Relaxed surfaces of Ba3Si6N2O12 (P-3)

Miller indices refer to the conventional cell with roughly a = 7.5 Å, c = 6.5 Å. A slab's termination, or an adsorbate's site, needn't be the most stable one. Unless it was free, the lattice is the bulk crystal's, which may come from another functional.

A (0001) slab (12 Ba, 8 N, 48 O and 24 Si atoms), relaxed in r2SCAN:
92
Lattice="7.5206 0 0 0 13.026 0 0 0 28.7732" pbc="T T F"
Ba 7.514 13.01 8.541
Ba 3.722 2.481 8.829
Ba 7.444 8.367 8.755
O 1.445 11.06 9.046
O 0.978 2.258 9.089
O 5.243 4.394 9.107
O 1.18 6.208 9.054
O 4.922 8.825 9.08
O 5.071 12.807 9.071
Si 5.899 4.961 10.423
Si 1.325 5.421 10.402
Si 4.062 9.116 10.361
Si 2.187 11.425 10.407
Si 5.063 11.939 10.413
Si 0.265 2.683 10.459
O 2.521 8.524 10.532
O 6.476 11.077 10.55
O 2.298 0.064 10.552
O 6.313 1.913 10.575
O 2.624 4.39 10.582
O 6.113 6.589 10.585
N 3.778 10.831 10.646
N 7.504 4.345 10.745
N 7.514 8.689 11.52
N 3.761 2.171 11.562
O 1.468 6.419 11.731
O 1.287 11.02 11.733
O 1.092 2.068 11.755
O 4.984 4.574 11.77
Si 1.608 8.06 11.829
O 4.817 8.568 11.753
Si 7.288 10.39 11.836
O 5.117 12.917 11.751
Si 2.411 1.091 11.863
Si 5.349 1.515 11.875
Si 3.498 3.877 11.892
Si 6.164 7.629 11.868
O 6.631 10.68 13.248
O 2.485 0.374 13.271
O 5.936 1.938 13.281
O 2.846 4.147 13.308
O 6.265 6.941 13.294
O 2.155 8.483 13.259
Ba 0.003 4.37 13.709
Ba 3.753 10.829 13.704
Ba 3.755 6.53 14.331
Ba 0.005 13.009 14.442
Ba 3.757 2.143 15.064
Ba 0.008 8.71 15.069
O 0.914 2.366 15.465
O 5.345 4.575 15.493
O 1.275 6.139 15.502
O 4.65 8.859 15.525
O 1.605 11.056 15.514
O 5.016 12.598 15.48
Si 0.262 2.636 16.881
Si 5.932 4.998 16.898
Si 1.349 5.422 16.91
Si 3.993 9.149 16.937
Si 2.152 11.479 16.944
Si 5.116 11.91 16.905
O 2.292 0.094 17.043
O 6.297 1.939 17.003
O 2.669 4.445 17.019
O 6.164 6.622 17.022
O 2.473 8.519 17.04
O 6.464 10.971 17.021
N -0.001 4.342 17.211
N 3.767 10.85 17.254
N 3.777 2.168 18.029
N 7.503 8.708 18.127
O 1.137 2.123 18.191
O 4.968 4.6 18.198
O 1.462 6.449 18.221
O 4.805 8.462 18.223
O 1.239 11.015 18.242
O 5.168 12.95 18.189
Si 5.381 1.552 18.35
Si 3.495 3.83 18.315
Si 2.435 1.092 18.371
Si 6.218 7.6 18.36
Si 1.573 8.114 18.366
Si 7.219 10.423 18.412
O 2.58 0.305 19.719
O 6.038 2.119 19.666
O 2.782 4.255 19.684
O 6.209 6.732 19.702
O 2.315 8.479 19.727
O 6.359 10.714 19.693
Ba 0.038 4.032 19.944
Ba 3.837 11.172 20.019
Ba 3.767 6.529 20.232

A (0001) slab (6 Ba, 4 N, 24 O and 12 Si atoms), relaxed in r2SCAN with the first 15 atoms held:
46
Lattice="7.5206 0 0 -3.7603 6.513 0 0 0 28.1113" pbc="T T F"
O 1.079 2.07 11.727
O -2.507 4.543 11.727
O 1.428 6.413 11.727
Si 2.415 1.116 11.859
Si 5.347 1.534 11.859
Si 3.519 3.863 11.859
O 2.482 0.401 13.273
O 5.933 1.949 13.273
O 2.866 4.164 13.273
Ba 0 4.342 13.725
Ba 0 0 14.387
Ba 3.76 2.171 15.048
O 0.894 2.349 15.5
O -2.173 4.564 15.5
O 1.279 6.112 15.5
Ba 0 0 8.337
Ba 3.76 2.171 8.807
O 1.001 2.207 9.058
O -2.349 4.542 9.058
O 1.348 6.276 9.058
Si 0.272 2.649 10.416
Si -1.602 4.953 10.416
Si 1.331 5.424 10.416
O 2.326 0.09 10.52
O 6.28 1.97 10.52
O 2.675 4.454 10.52
N 0 4.342 10.605
N 3.76 2.171 11.491
Si 0.232 2.631 16.93
Si -1.598 4.997 16.93
Si 1.366 5.399 16.93
O 2.332 0.121 16.951
O 6.25 1.959 16.951
O 2.699 4.433 16.951
N 0 4.342 17.198
N 3.76 2.171 18.043
O 1.094 2.028 18.179
O -2.551 4.552 18.179
O 1.457 6.446 18.179
Si 2.428 1.068 18.341
Si 5.382 1.569 18.341
Si 3.471 3.877 18.341
O 2.619 0.172 19.615
O 6.062 2.182 19.615
O 2.6 4.159 19.615
Ba 0 4.342 20.07

A (11-21) slab (12 Ba, 8 N, 48 O and 24 Si atoms), relaxed in r2SCAN:
92
Lattice="9.9315 0 0 1.3892 9.8339 0 0 0 28.3917" pbc="T T F"
N 2.88 8.448 7.856
O 5.744 7.774 8.216
O 0.834 1.466 8.272
O 9.018 3.738 8.65
O 8.509 8.173 8.609
Si 4.181 7.882 8.736
O 1.742 3.985 8.806
Si 2.508 9.747 8.833
Si 0.56 2.962 8.973
Ba 7.574 0.898 9.055
O 4.938 1.205 9.146
Si 7.128 7.59 9.117
O 7.311 5.938 9.359
Ba 4.273 3.889 9.453
Ba 1.052 6.788 9.583
O 3.886 6.643 9.721
O 4.179 9.454 9.734
Si 7.991 4.488 9.772
O 1.38 9.45 9.931
O 6.843 3.429 10.097
Si 4.31 0.203 10.188
O 10.167 2.448 10.523
N 6.623 8.572 10.553
N 9.002 4.839 11.15
O 7.264 0.332 11.647
O 4.104 1.019 11.602
Si 10.03 3.561 11.717
O 8.789 7.486 11.75
O 1.581 4.257 11.762
Si 7.815 8.818 11.801
O 4.219 4.23 12.097
Ba 4.693 7.014 12.343
Si 8.584 5.979 12.397
O 1.894 7.228 12.491
Ba 9.852 0.072 12.573
Ba 6.66 2.963 12.844
Si 2.811 3.952 12.785
O 9.488 2.817 13.01
O 7.144 5.712 13.012
Si 3.433 0.977 13.092
O 2.586 2.386 13.255
O 7.042 8.731 13.262
O 3.904 9.536 13.316
O 9.753 5.853 13.57
Si 1.387 6.374 13.729
N 2.407 5.003 14.109
N 4.677 1.15 14.283
Si 7.086 9.613 14.663
O 7.263 0.3 14.822
O 4.498 3.768 15.137
O 4.57 6.452 15.076
O 1.431 7.256 15.13
Si 3.651 5.177 15.3
O 9.871 0.442 15.379
O 7.527 3.337 15.382
Ba 10.356 3.19 15.548
Si 4.273 2.201 15.606
Ba 7.164 6.082 15.819
O 6.58 8.759 15.901
Si 8.432 0.174 15.994
Ba 3.781 8.973 16.048
O 2.865 1.924 16.295
O 5.503 1.897 16.63
Si 10.59 7.169 16.591
O 9.616 8.501 16.642
Si 6.986 2.593 16.674
O 9.752 5.822 16.744
O 2.98 5.135 16.79
N 8.013 1.315 17.242
N 1.85 7.415 17.838
O 6.848 3.706 17.869
Si 2.774 5.951 18.204
O 10.173 2.725 18.295
O 7.093 6.537 18.461
Si 9.025 1.666 18.62
O 4.294 6.533 18.658
O 4.587 9.345 18.67
Ba 7.422 9.199 18.809
Ba 2.811 2.265 18.939
O 9.704 0.215 19.033
O 2.146 4.949 19.246
Ba 9.442 5.255 19.337
Si 1.345 8.397 19.274
Si 6.524 3.192 19.419
O 5.342 2.168 19.585
Si 5.965 6.241 19.559
O 7.997 2.416 19.742
Si 4.292 8.105 19.656
O 9.896 7.815 19.783
O 6.25 4.688 20.119
O 2.729 8.214 20.176
N 5.594 7.539 20.536

A (10-11) slab (9 Ba, 6 N, 36 O and 18 Si atoms), relaxed in r2SCAN:
69
Lattice="7.5206 0 0 -3.7603 9.1921 0 0 0 29.2905" pbc="T T F"
O -0.263 7.914 7.743
Ba 0.079 5.443 8.165
O 5.988 3.281 8.531
O 5.181 0.653 8.717
O 1.708 3.437 8.874
Si 0.068 8.951 8.864
O 2.667 0.951 9.044
Si 1.446 1.925 9.093
Si 5.925 1.947 9.405
O 2.168 6.467 9.583
N 0.047 1.275 9.678
Ba 3.971 4.567 10.06
O -2.562 8.013 10.403
O -1.194 5.719 10.509
N 0.128 8.174 10.455
Si 1.648 7.383 10.759
Si 0.297 0.072 10.944
O 5.326 2.289 10.876
Si -1.237 7.245 10.975
O 2.623 8.588 11.332
O 1.38 6.421 12.069
O 0.938 0.861 12.178
Ba -0.05 3.453 12.199
O 2.86 3.74 12.441
O -1.35 7.387 12.632
Ba 3.833 0.985 12.663
O 5.018 5.104 13.256
Si 3.526 4.511 13.661
Si 1.342 6.611 13.685
Si -1.58 6.335 13.875
O 5.984 2.16 14.14
N -0.017 5.673 14.229
O 2.685 5.818 14.232
O 1.304 8.115 14.191
Ba 0 0 14.645
O 2.456 1.077 15.099
O 1.076 3.374 15.058
N 3.778 3.52 15.061
O -2.224 7.032 15.151
Si 5.341 2.857 15.415
Si 2.418 2.581 15.605
Si 0.235 4.681 15.63
O -1.258 4.088 16.035
Ba -0.072 8.207 16.628
O 5.11 1.805 16.659
O 0.9 5.452 16.849
Ba 3.81 5.739 17.092
O 2.822 8.331 17.113
O 2.38 2.771 17.221
O 1.137 0.604 17.959
Si 4.998 1.947 18.315
Si 3.464 9.12 18.347
O -1.565 6.903 18.415
Si 2.112 1.809 18.531
N 3.632 1.019 18.835
O 4.954 3.473 18.781
O 6.323 1.18 18.888
Ba -0.211 4.626 19.23
N 3.713 7.917 19.612
O 1.593 2.726 19.707
Si -2.164 7.245 19.885
Si 2.314 7.268 20.197
O 1.093 8.241 20.246
Si 3.692 0.242 20.426
O 2.053 5.755 20.417
O -1.421 8.539 20.574
O -2.227 5.911 20.76
Ba 3.681 3.749 21.125
O 4.023 1.278 21.547
